Relaxed structures from a DFT study of these cases:
- bulk polar (Pca21) Hf0.5Zr0.5O2; ordered alloy, at +1% biaxial strain in its (001) plane
- bulk bcc W; stress-free
- a shorted capacitor of polar (Pca21) Hf0.5Zr0.5O2 (001) between W(110) electrodes; 8 cation planes thick, ordered alloy, at +1% biaxial strain, bcc W strained to fit the film, abrupt single-domain model

They can include metastable forms, forms that only their symmetry keeps from distorting, and reference structures, such as a clean host or a free molecule. Many lattices were held, and may come from another functional. Learned potentials proposed many of the starting structures, and made any amorphous part.

A periodic stack of film and electrode (24 Hf, 96 O, 55 W and 24 Zr atoms), relaxed in r2SCAN+rVV10 with its third lattice vector free:
199
Lattice="5.2978 0 0 0.0046 15.2563 0 -0.3793 -1.4615 31.494" pbc="T T T"
Zr 2.544 12.673 0.006
Hf 5.16 15.207 0.065
O 3.421 0.931 0.619
O 3.418 6.029 0.641
O 0.766 11.748 0.59
O 0.769 6.647 0.735
O 0.822 1.568 0.771
O 3.48 11.104 0.764
O 4.062 3.567 1.112
O 1.397 4.059 1.133
O 1.419 14.148 1.073
O 4.054 8.638 1.163
O 1.381 9.147 1.164
O 4.081 13.774 1.164
Zr 2.783 -0.065 2.437
Zr 2.802 5.032 2.433
Hf 0.153 12.748 2.425
Hf 0.16 2.647 2.454
Hf 0.164 7.704 2.461
Zr 2.814 10.049 2.494
O 4.58 0.923 3.116
O 1.936 11.793 3.102
O 1.928 1.633 3.16
O 4.596 6.007 3.155
O 1.945 6.73 3.156
O 4.602 11.083 3.188
O 1.181 14.156 3.63
O 3.871 3.63 3.665
O 1.207 4.012 3.679
O 3.893 8.691 3.71
O 1.215 9.083 3.709
O 3.855 13.799 3.663
Hf 5.117 -0.101 4.934
Zr 2.481 12.772 4.948
Zr 2.476 2.618 4.969
Hf 5.122 4.989 4.961
Zr 2.474 7.691 4.998
Hf 5.127 10.061 4.989
O 3.349 0.881 5.607
O 0.683 1.61 5.634
O 3.347 5.964 5.631
O 3.341 11.045 5.625
O 0.695 11.779 5.641
O 0.687 6.697 5.662
O 4.077 3.603 6.195
O 1.402 3.999 6.199
O 4.073 8.684 6.229
O 1.401 9.081 6.228
O 4.085 13.771 6.182
O 1.411 14.166 6.167
Zr 2.814 -0.094 7.456
Hf 0.166 2.621 7.461
Zr 2.813 4.997 7.482
Hf 0.172 7.709 7.494
Zr 2.821 10.078 7.498
Hf 0.17 12.79 7.457
O 4.602 0.902 8.132
O 1.954 1.647 8.101
O 4.609 5.987 8.149
O 1.957 6.736 8.133
O 4.614 11.07 8.145
O 1.956 11.819 8.112
O 3.892 3.608 8.708
O 1.217 4.003 8.71
O 3.899 8.691 8.74
O 1.228 9.091 8.746
O 3.892 13.776 8.699
O 1.222 14.175 8.694
Hf 5.12 -0.11 9.957
Zr 2.478 2.61 9.97
Hf 5.126 4.988 9.977
Zr 2.476 7.702 10.014
Hf 5.121 10.06 9.999
Zr 2.479 12.774 9.976
O 3.333 0.863 10.603
O 0.675 1.623 10.613
O 3.33 5.946 10.609
O 0.677 6.718 10.646
O 3.328 11.026 10.615
O 0.675 11.8 10.619
O 4.066 3.599 11.219
O 1.402 3.999 11.214
O 4.073 13.765 11.212
O 1.397 14.17 11.21
O 4.066 8.676 11.257
O 1.391 9.093 11.271
Hf 0.17 2.617 12.447
Zr 2.821 -0.107 12.469
Zr 2.821 5.002 12.486
Hf 0.187 7.711 12.51
Zr 2.837 10.084 12.52
Hf 0.175 12.779 12.466
O 4.622 0.88 13.098
O 1.957 1.652 13.07
O 4.654 5.935 13.08
O 1.997 6.774 13.086
O 4.659 11.017 13.09
O 1.991 11.86 13.054
O 3.914 3.575 13.739
O 1.238 3.998 13.717
O 3.906 13.752 13.723
O 1.23 14.185 13.729
O 3.939 8.66 13.776
O 1.265 9.111 13.817
Zr 2.458 2.555 14.948
Hf 5.109 4.946 14.936
Hf 5.086 -0.106 14.955
Zr 2.473 7.715 15.021
Hf 5.109 10.074 15.008
Zr 2.432 12.82 14.973
O 3.29 11.033 15.442
O 3.273 0.804 15.506
O 3.339 5.928 15.474
O 0.66 6.731 15.507
O 0.656 11.835 15.489
O 0.637 1.612 15.603
O 1.36 3.897 16.234
O 3.992 3.63 16.302
O 3.983 8.765 16.304
O 4.017 13.737 16.265
O 1.284 14.243 16.285
O 1.317 9.031 16.444
Hf 0.121 2.641 17.43
Zr 2.726 4.979 17.441
Hf 0.017 7.574 17.392
Zr 2.786 10.243 17.417
Hf 0.176 12.822 17.437
Zr 2.851 -0.258 17.518
O 2.124 12.166 17.74
O 4.775 10.943 17.784
O 4.164 1.186 17.946
O 0.803 5.752 17.867
O 3.399 6.859 17.886
O 1.497 1.273 18.339
W 4.934 10.919 19.838
W 2.15 12.419 19.828
W 0.744 5.403 19.855
W 3.257 6.888 19.903
W 1.543 -0.117 20.014
W 4.106 1.284 19.992
W 1.354 2.688 19.996
W 3.698 4.044 20.027
W 4.492 13.764 20.021
W 0.268 8.249 20.162
W 2.615 9.601 20.154
W 3.089 -0.804 22.141
W -0.213 3.371 22.143
W 2.188 4.766 22.127
W 3.599 11.703 22.148
W 0.701 13.046 22.125
W 0.226 0.604 22.154
W 2.645 1.967 22.167
W 4.594 6.128 22.152
W 1.693 7.477 22.17
W 4.091 8.928 22.19
W 1.197 10.358 22.175
W 1.672 -0.105 24.347
W 1.207 2.673 24.334
W 3.61 4.053 24.33
W 0.72 5.427 24.331
W 3.142 6.828 24.324
W 0.247 8.232 24.332
W 2.172 12.393 24.335
W 4.582 13.776 24.329
W 4.084 1.285 24.357
W 2.627 9.616 24.353
W -0.259 11.004 24.352
W 3.118 -0.813 26.526
W 2.146 4.739 26.503
W 4.583 6.137 26.489
W 1.677 7.513 26.503
W 4.075 8.922 26.55
W 0.712 13.049 26.524
W 0.243 0.631 26.556
W 2.635 1.982 26.554
W -0.265 3.367 26.567
W 1.195 10.316 26.554
W 3.602 11.658 26.561
W 1.773 -0.149 28.572
W 3.556 4.143 28.627
W 3.074 6.726 28.569
W 0.298 8.266 28.577
W 4.639 13.799 28.621
W 1.175 2.802 28.736
W 0.626 5.441 28.744
W 2.117 12.252 28.746
W 4.068 1.19 28.784
W 2.655 9.521 28.761
W -0.34 10.859 28.777
O 1.001 13.739 29.972
O 3.02 2.717 30.083
O 3.909 12.455 30.06
O 0.311 7.017 30.244
O 0.212 1.9 30.315
O 2.948 7.905 30.267
Zr 2.075 1.154 31.419
Zr 2.05 6.253 31.436
Hf 4.705 8.574 31.429
Hf 4.739 3.562 31.461
